Relaxed structures: FrNa2AsS4

Films of FrNa2AsS4 with (100) faces were cut to different thicknesses. Each has the bulk's composition, and bare surfaces. Indices refer to the conventional cell of the ordered crystal (I-42m). The in-plane lattice was held at the bulk's, and all atoms relaxed.

FrNa2AsS4 (I-42m), relaxed in r2SCAN+D3(BJ):
{"group": "I-42m", "cell": {"a": 7.196, "c": 8.781}, "sites": [["As", "2b", 0, 0, 0.5], ["Fr", "2a", 0, 0, 0], ["Na", "4d", 0, 0.5, 0.25], ["S", "8i", 0.1763, 0.1763, 0.6394]]}

The (100) surface of FrNa2AsS4 (I-42m), 3.6 Å film, relaxed in HSE06:
8
Lattice="7.2408 0 0 0 8.9854 0 0 0 15.5481" pbc="T T F"
S 2.35 1.261 6.531
S 4.891 7.724 6.531
As 3.62 0 7.774
Na 0 1.473 7.774
Fr 3.62 4.493 7.774
Na 0 7.512 7.774
S 4.891 1.261 9.017
S 2.35 7.724 9.017

The (100) surface of FrNa2AsS4 (I-42m), 3.6 Å film, relaxed in PBEsol:
8
Lattice="7.2038 0 0 0 8.7469 0 0 0 15.5481" pbc="T T F"
S 2.331 1.256 6.512
S 4.873 7.491 6.512
As 3.602 0 7.774
Na 0 1.472 7.774
Fr 3.602 4.373 7.774
Na 0 7.275 7.774
S 4.873 1.256 9.036
S 2.331 7.491 9.036

The (100) surface of FrNa2AsS4 (I-42m), 3.6 Å film, relaxed in r2SCAN:
8
Lattice="7.2402 0 0 0 8.9105 0 0 0 15.5481" pbc="T T F"
S 2.346 1.252 6.519
S 4.895 7.659 6.519
As 3.62 0 7.774
Na 0 1.469 7.774
Fr 3.62 4.455 7.774
Na 0 7.442 7.774
S 4.895 1.252 9.03
S 2.346 7.659 9.03

The (100) surface of FrNa2AsS4 (I-42m), 3.6 Å film, relaxed in r2SCAN+D3(BJ):
8
Lattice="7.1946 0 0 0 8.7853 0 0 0 15.5481" pbc="T T F"
S 2.326 1.24 6.507
S 4.869 7.545 6.507
As 3.597 0 7.774
Na 0 1.466 7.774
Fr 3.597 4.393 7.774
Na 0 7.319 7.774
S 4.869 1.24 9.041
S 2.326 7.545 9.041

The (100) surface of FrNa2AsS4 (I-42m), 7.2 Å film, relaxed in HSE06:
16
Lattice="7.2408 0 0 0 8.9854 0 0 0 19.1499" pbc="T T F"
S 2.492 1.343 6.468
S 4.749 7.642 6.468
Fr 3.62 4.493 7.189
As 3.62 0 7.692
Na 0.512 1.615 8.3
Na 6.729 7.37 8.3
S 5.082 1 9.019
S 2.158 7.986 9.019
S 1.462 3.493 10.131
S 5.779 5.492 10.131
Na 4.132 2.878 10.85
Na 3.109 6.108 10.85
As 0 4.493 11.458
Fr 0 0 11.961
S 6.112 3.149 12.682
S 1.129 5.836 12.682

The (100) surface of FrNa2AsS4 (I-42m), 7.2 Å film, relaxed in PBEsol:
16
Lattice="7.2038 0 0 0 8.7469 0 0 0 19.1499" pbc="T T F"
S 2.461 1.335 6.406
S 4.742 7.412 6.406
Fr 3.602 4.373 7.391
As 3.602 0 7.637
Na 0.491 1.609 8.232
Na 6.712 7.138 8.232
S 5.06 1.02 8.982
S 2.144 7.727 8.982
S 1.458 3.354 10.168
S 5.746 5.393 10.168
Na 4.093 2.765 10.918
Na 3.111 5.982 10.918
As 0 4.373 11.513
Fr 0 0 11.759
S 6.063 3.038 12.744
S 1.141 5.709 12.744

The (100) surface of FrNa2AsS4 (I-42m), 7.2 Å film, relaxed in r2SCAN:
16
Lattice="7.2402 0 0 0 8.9105 0 0 0 19.1499" pbc="T T F"
S 2.47 1.324 6.433
S 4.77 7.586 6.433
Fr 3.62 4.455 7.251
As 3.62 0 7.658
Na 0.507 1.602 8.283
Na 6.733 7.309 8.283
S 5.076 1.023 8.996
S 2.164 7.887 8.996
S 1.456 3.432 10.154
S 5.784 5.479 10.154
Na 4.127 2.854 10.867
Na 3.113 6.057 10.867
As 0 4.455 11.492
Fr 0 0 11.898
S 6.09 3.131 12.717
S 1.15 5.78 12.717

The (100) surface of FrNa2AsS4 (I-42m), 7.2 Å film, relaxed in r2SCAN+D3(BJ):
16
Lattice="7.1946 0 0 0 8.7853 0 0 0 19.1499" pbc="T T F"
S 2.421 1.296 6.411
S 4.773 7.49 6.411
Fr 3.597 4.393 7.292
As 3.597 0 7.64
Na 0.469 1.599 8.25
Na 6.725 7.186 8.25
S 5.029 1.046 8.981
S 2.166 7.739 8.981
S 1.432 3.346 10.169
S 5.763 5.439 10.169
Na 4.067 2.793 10.9
Na 3.128 5.992 10.9
As 0 4.393 11.51
Fr 0 0 11.858
S 6.019 3.097 12.739
S 1.176 5.688 12.739

The (100) surface of FrNa2AsS4 (I-42m), 10.8 Å film, relaxed in HSE06:
24
Lattice="7.2408 0 0 0 8.9854 0 0 0 22.7517" pbc="T T F"
S 2.298 1.174 6.527
S 4.943 7.811 6.527
Fr 3.62 4.493 7.475
As 3.62 0 7.749
Na 0.106 1.803 8.002
Na 7.135 7.182 8.002
S 4.839 1.299 9.039
S 2.402 7.686 9.039
S 1.279 3.282 10.1
S 5.962 5.703 10.1
Fr 0 0 11.376
Na 3.62 2.325 11.376
As 0 4.493 11.376
Na 3.62 6.66 11.376
S 5.962 3.282 12.652
S 1.279 5.703 12.652
S 2.402 1.299 13.713
S 4.839 7.686 13.713
Na 7.135 1.803 14.75
Na 0.106 7.182 14.75
As 3.62 0 15.003
Fr 3.62 4.493 15.276
S 4.943 1.174 16.225
S 2.298 7.811 16.225

The (100) surface of FrNa2AsS4 (I-42m), 10.8 Å film, relaxed in PBEsol:
24
Lattice="7.2038 0 0 0 8.7469 0 0 0 22.7517" pbc="T T F"
S 2.301 1.191 6.509
S 4.903 7.556 6.509
Fr 3.602 4.373 7.567
As 3.602 0 7.747
Na 0.116 1.76 7.987
Na 7.088 6.987 7.987
S 4.85 1.271 9.058
S 2.354 7.476 9.058
S 1.291 3.171 10.087
S 5.912 5.576 10.087
Fr 0 0 11.376
Na 3.602 2.236 11.376
As 0 4.373 11.376
Na 3.602 6.511 11.376
S 5.912 3.171 12.665
S 1.291 5.576 12.665
S 2.354 1.271 13.693
S 4.85 7.476 13.693
Na 7.088 1.76 14.765
Na 0.116 6.987 14.765
As 3.602 0 15.004
Fr 3.602 4.373 15.185
S 4.903 1.191 16.242
S 2.301 7.556 16.242

The (100) surface of FrNa2AsS4 (I-42m), 10.8 Å film, relaxed in r2SCAN:
24
Lattice="7.2402 0 0 0 8.9105 0 0 0 22.7517" pbc="T T F"
S 2.289 1.162 6.52
S 4.952 7.749 6.52
Fr 3.62 4.455 7.466
As 3.62 0 7.747
Na 0.104 1.79 8.001
Na 7.136 7.12 8.001
S 4.842 1.3 9.047
S 2.398 7.611 9.047
S 1.287 3.251 10.091
S 5.953 5.659 10.091
Fr 0 0 11.376
Na 3.62 2.311 11.376
As 0 4.455 11.376
Na 3.62 6.6 11.376
S 5.953 3.251 12.66
S 1.287 5.659 12.66
S 2.398 1.3 13.704
S 4.842 7.611 13.704
Na 7.136 1.79 14.75
Na 0.104 7.12 14.75
As 3.62 0 15.005
Fr 3.62 4.455 15.286
S 4.952 1.162 16.232
S 2.289 7.749 16.232

The (100) surface of FrNa2AsS4 (I-42m), 10.8 Å film, relaxed in r2SCAN+D3(BJ):
24
Lattice="7.1946 0 0 0 8.7853 0 0 0 22.7517" pbc="T T F"
S 2.25 1.134 6.523
S 4.944 7.652 6.523
Fr 3.597 4.393 7.447
As 3.597 0 7.758
Na 0.085 1.776 8.005
Na 7.109 7.009 8.005
S 4.803 1.307 9.062
S 2.392 7.478 9.062
S 1.29 3.2 10.087
S 5.904 5.585 10.087
Fr 0 0 11.376
Na 3.597 2.292 11.376
As 0 4.393 11.376
Na 3.597 6.493 11.376
S 5.904 3.2 12.664
S 1.29 5.585 12.664
S 2.392 1.307 13.689
S 4.803 7.478 13.689
Na 7.109 1.776 14.747
Na 0.085 7.009 14.747
As 3.597 0 14.993
Fr 3.597 4.393 15.304
S 4.944 1.134 16.229
S 2.25 7.652 16.229

The (100) surface of FrNa2AsS4 (I-42m), 14.4 Å film, relaxed in HSE06:
32
Lattice="7.2408 0 0 0 8.9854 0 0 0 26.3535" pbc="T T F"
S 2.34 1.22 6.496
S 4.901 7.765 6.496
Fr 3.62 4.493 7.44
As 3.62 0 7.711
Na 0.186 1.777 8.048
Na 7.055 7.209 8.048
S 4.887 1.241 9.014
S 2.354 7.744 9.014
S 1.336 3.326 10.094
S 5.905 5.659 10.094
Na 3.672 2.269 11.325
Na 3.569 6.716 11.325
As 0 4.493 11.351
Fr 0 0 11.482
S 6.038 3.21 12.624
S 1.203 5.776 12.624
S 2.418 1.283 13.73
S 4.823 7.702 13.73
Fr 3.62 4.493 14.871
As 3.62 0 15.003
Na 0.051 2.223 15.028
Na 7.189 6.762 15.028
S 4.956 1.167 16.26
S 2.285 7.819 16.26
S 1.267 3.251 17.34
S 5.974 5.734 17.34
Na 3.806 2.716 18.306
Na 3.435 6.269 18.306
As 0 4.493 18.642
Fr 0 0 18.913
S 5.96 3.273 19.858
S 1.281 5.713 19.858

The (100) surface of FrNa2AsS4 (I-42m), 14.4 Å film, relaxed in PBEsol:
32
Lattice="7.2038 0 0 0 8.7469 0 0 0 26.3535" pbc="T T F"
S 2.315 1.206 6.498
S 4.888 7.541 6.498
Fr 3.602 4.373 7.532
As 3.602 0 7.734
Na 0.157 1.74 8.026
Na 7.047 7.007 8.026
S 4.874 1.243 9.052
S 2.33 7.504 9.052
S 1.329 3.2 10.085
S 5.874 5.547 10.085
Na 3.628 2.199 11.35
As 0 4.373 11.361
Na 3.575 6.548 11.35
Fr 0 0 11.467
S 5.967 3.114 12.641
S 1.237 5.633 12.641
S 2.365 1.259 13.713
S 4.839 7.488 13.713
Fr 3.602 4.373 14.887
As 3.602 0 14.992
Na 0.026 2.175 15.003
Na 7.177 6.572 15.003
S 4.931 1.173 16.268
S 2.272 7.574 16.268
S 1.272 3.131 17.301
S 5.932 5.616 17.301
Na 3.759 2.634 18.328
Na 3.445 6.113 18.328
As 0 4.373 18.619
Fr 0 0 18.822
S 5.917 3.167 19.855
S 1.287 5.58 19.855

The (100) surface of FrNa2AsS4 (I-42m), 14.4 Å film, relaxed in r2SCAN:
32
Lattice="7.2402 0 0 0 8.9105 0 0 0 26.3535" pbc="T T F"
S 2.329 1.204 6.486
S 4.911 7.706 6.486
Fr 3.62 4.455 7.449
As 3.62 0 7.71
Na 0.18 1.764 8.044
Na 7.06 7.146 8.044
S 4.889 1.246 9.023
S 2.351 7.664 9.023
S 1.34 3.293 10.089
S 5.901 5.618 10.089
Na 3.668 2.252 11.331
Na 3.573 6.659 11.331
As 0 4.455 11.357
Fr 0 0 11.471
S 6.027 3.178 12.634
S 1.213 5.733 12.634
S 2.407 1.277 13.72
S 4.833 7.633 13.72
Fr 3.62 4.455 14.882
As 3.62 0 14.996
Na 0.047 2.204 15.022
Na 7.193 6.707 15.022
S 4.96 1.162 16.264
S 2.281 7.748 16.264
S 1.269 3.209 17.33
S 5.972 5.701 17.33
Na 3.8 2.691 18.309
Na 3.44 6.219 18.309
As 0 4.455 18.644
Fr 0 0 18.904
S 5.949 3.251 19.867
S 1.291 5.659 19.867

The (100) surface of FrNa2AsS4 (I-42m), 14.4 Å film, relaxed in r2SCAN+D3(BJ):
32
Lattice="7.1946 0 0 0 8.7853 0 0 0 26.3535" pbc="T T F"
S 2.289 1.175 6.496
S 4.905 7.61 6.496
Fr 3.597 4.393 7.456
As 3.597 0 7.728
Na 0.158 1.754 8.047
Na 7.037 7.032 8.047
S 4.848 1.256 9.044
S 2.346 7.53 9.044
S 1.337 3.237 10.093
S 5.858 5.548 10.093
Na 3.637 2.226 11.347
Na 3.558 6.559 11.347
As 0 4.393 11.365
Fr 0 0 11.459
S 5.975 3.131 12.644
S 1.22 5.655 12.644
S 2.377 1.262 13.709
S 4.817 7.523 13.709
Fr 3.597 4.393 14.895
As 3.597 0 14.989
Na 0.04 2.166 15.007
Na 7.155 6.619 15.007
S 4.934 1.156 16.261
S 2.261 7.629 16.261
S 1.251 3.137 17.31
S 5.943 5.648 17.31
Na 3.755 2.639 18.306
Na 3.439 6.146 18.306
As 0 4.393 18.625
Fr 0 0 18.897
S 5.886 3.217 19.858
S 1.308 5.568 19.858
